Relaxed structures from a DFT study of CHNH2 adsorbed on Al-terminated Al3Ta(110)

They can include metastable forms and reference structures, such as a clean host or a free molecule. Learned potentials proposed many of the starting structures, and made any amorphous part.

A slab (Al66CH3NTa18), relaxed in rev-vdW-DF2 with the first 48 atoms held:
89
Lattice="10.8783 0 0 -2.7196 12.8247 0 0 0 25" pbc="T T F"
Al 1.36 2.138 6
Al 4.079 2.138 6
Al 6.799 2.138 6
Al 9.518 2.138 6
Al -1.36 6.412 6
Al 1.36 6.412 6
Al 4.079 6.412 6
Al 6.799 6.412 6
Al -1.36 10.687 6
Al 1.36 10.687 6
Al 4.079 10.687 6
Al 6.799 10.687 6
Al 0 0 7.36
Ta 2.72 0 7.36
Al 5.439 0 7.36
Ta 8.159 0 7.36
Ta 0 4.275 7.36
Al 2.72 4.275 7.36
Ta 5.439 4.275 7.36
Al 8.159 4.275 7.36
Al 0 8.55 7.36
Ta 2.72 8.55 7.36
Al 5.439 8.55 7.36
Ta 8.159 8.55 7.36
Al 1.36 2.138 8.72
Al 4.079 2.138 8.72
Al 6.799 2.138 8.72
Al 9.518 2.138 8.72
Al -1.36 6.412 8.72
Al 1.36 6.412 8.72
Al 4.079 6.412 8.72
Al 6.799 6.412 8.72
Al -1.36 10.687 8.72
Al 1.36 10.687 8.72
Al 4.079 10.687 8.72
Al 6.799 10.687 8.72
Ta 0 0 10.079
Al 2.72 0 10.079
Ta 5.439 0 10.079
Al 8.159 0 10.079
Al 0 4.275 10.079
Ta 2.72 4.275 10.079
Al 5.439 4.275 10.079
Ta 8.159 4.275 10.079
Ta 0 8.55 10.079
Al 2.72 8.55 10.079
Ta 5.439 8.55 10.079
Al 8.159 8.55 10.079
Al 1.361 2.132 11.397
Al 6.785 2.144 11.428
Al 9.511 2.135 11.4
Al -1.358 6.415 11.412
Al 1.363 6.413 11.412
Al 4.086 6.405 11.41
Al 6.801 6.406 11.425
Al -1.359 10.68 11.409
Al 1.361 10.683 11.41
Al 4.08 10.687 11.409
Al 6.803 10.683 11.407
Al 4.081 2.152 11.454
Ta 0.002 4.285 12.777
Ta 8.16 8.548 12.781
Ta 2.723 8.555 12.784
Ta -0.004 12.813 12.771
Ta 5.454 12.817 12.781
Ta 5.437 4.253 12.895
Al 5.449 0.018 12.985
Al 2.703 4.27 12.969
Al 8.174 4.269 13.002
Al 0.002 8.55 13.001
Al 5.443 8.559 12.991
Al -2.71 12.807 12.985
Al 1.327 2.132 14.026
Al 9.582 2.115 14.018
Al 4.071 6.447 14.042
Al -1.354 10.685 14.043
Al 1.363 10.69 14.05
Al 4.081 10.688 14.046
Al 6.806 10.683 14.044
Al 3.954 2.017 14.138
Al 6.947 2.079 14.09
Al -1.359 6.42 14.052
Al 1.36 6.417 14.052
Al 6.801 6.434 14.069
C 5.104 3.317 15.055
H 4.525 3.993 15.698
N 6.333 2.833 15.789
H 6.925 3.623 16.09
H 6.124 2.252 16.609

A slab (Al66CH3NTa18), relaxed in rev-vdW-DF2 with the first 48 atoms held:
89
Lattice="10.8783 0 0 -2.7196 12.8247 0 0 0 25" pbc="T T F"
Al 1.36 2.138 6
Al 4.079 2.138 6
Al 6.799 2.138 6
Al 9.518 2.138 6
Al -1.36 6.412 6
Al 1.36 6.412 6
Al 4.079 6.412 6
Al 6.799 6.412 6
Al -1.36 10.687 6
Al 1.36 10.687 6
Al 4.079 10.687 6
Al 6.799 10.687 6
Al 0 0 7.36
Ta 2.72 0 7.36
Al 5.439 0 7.36
Ta 8.159 0 7.36
Ta 0 4.275 7.36
Al 2.72 4.275 7.36
Ta 5.439 4.275 7.36
Al 8.159 4.275 7.36
Al 0 8.55 7.36
Ta 2.72 8.55 7.36
Al 5.439 8.55 7.36
Ta 8.159 8.55 7.36
Al 1.36 2.138 8.72
Al 4.079 2.138 8.72
Al 6.799 2.138 8.72
Al 9.518 2.138 8.72
Al -1.36 6.412 8.72
Al 1.36 6.412 8.72
Al 4.079 6.412 8.72
Al 6.799 6.412 8.72
Al -1.36 10.687 8.72
Al 1.36 10.687 8.72
Al 4.079 10.687 8.72
Al 6.799 10.687 8.72
Ta 0 0 10.079
Al 2.72 0 10.079
Ta 5.439 0 10.079
Al 8.159 0 10.079
Al 0 4.275 10.079
Ta 2.72 4.275 10.079
Al 5.439 4.275 10.079
Ta 8.159 4.275 10.079
Ta 0 8.55 10.079
Al 2.72 8.55 10.079
Ta 5.439 8.55 10.079
Al 8.159 8.55 10.079
Al 6.792 2.141 11.41
Al 9.527 2.14 11.41
Al 1.357 6.416 11.401
Al 4.084 6.421 11.4
Al 6.801 6.419 11.402
Al 9.515 6.414 11.401
Al -1.355 10.7 11.413
Al 1.354 10.698 11.414
Al 4.077 10.69 11.415
Al 6.801 10.691 11.412
Al 1.373 2.118 11.483
Al 4.066 2.119 11.483
Ta -0.011 4.299 12.759
Ta 5.451 4.304 12.759
Ta 2.723 8.525 12.786
Ta 8.155 8.541 12.774
Ta 5.438 12.818 12.784
Al 2.72 4.329 12.889
Ta 0 12.765 12.905
Al 8.158 4.287 12.981
Al -0.002 8.504 12.959
Al 5.441 8.552 12.997
Al 0 0.032 13.05
Al 5.439 0.028 13.053
Al 6.835 2.162 14.045
Al 9.481 2.163 14.045
Al 1.35 6.405 14.048
Al 4.095 6.409 14.047
Al 6.8 6.413 14.037
Al 9.511 6.408 14.039
Al -1.384 10.587 14.034
Al 1.386 10.584 14.037
Al 6.79 10.683 14.047
Al 4.086 10.681 14.051
Al 1.242 2.333 14.169
Al 4.198 2.333 14.168
N 2.722 0.351 15.284
C 2.721 1.836 15.408
H -0.819 12.736 15.72
H 0.826 12.738 15.72
H 2.721 2.211 16.447
